Relaxed crystal structures

Na2MnO2 (C2/c), relaxed in r2SCAN:
{"group": "C2/c", "cell": {"a": 12.399, "b": 11.865, "c": 6.072, "beta": 118.42}, "sites": [["Na", "4e", 0, 0.0615, 0.25], ["Na", "4e", 0, 0.803, 0.25], ["Na", "8f", 0.1041, 0.4274, 0.7298], ["Na", "8f", 0.1994, 0.2023, 0.2623], ["Mn", "4e", 0, 0.3204, 0.25], ["Mn", "8f", 0.2124, 0.0795, 0.7416], ["O", "8f", 0.1016, 0.3821, 0.0983], ["O", "8f", 0.1129, 0.2133, 0.5306], ["O", "8f", 0.1645, 0.0559, 0.012]]}

Ce2InO2 (I4/mmm), relaxed in r2SCAN:
{"group": "I4/mmm", "cell": {"a": 3.974, "c": 13.867}, "sites": [["Ce", "4e", 0, 0, 0.3366], ["In", "2a", 0, 0, 0], ["O", "4d", 0, 0.5, 0.25]]}

PbGd2O2 (I4/mmm), relaxed in r2SCAN:
{"group": "I4/mmm", "cell": {"a": 3.858, "c": 14.313}, "sites": [["Pb", "2a", 0, 0, 0], ["Gd", "4e", 0, 0, 0.3308], ["O", "4d", 0, 0.5, 0.25]]}

Li2CoO2 (P-3m1), relaxed in r2SCAN:
{"group": "P-3m1", "cell": {"a": 3.109, "c": 5.057}, "sites": [["Li", "2d", "1/3", "2/3", 0.3584], ["Co", "1a", 0, 0, 0], ["O", "2d", "1/3", "2/3", 0.7619]]}
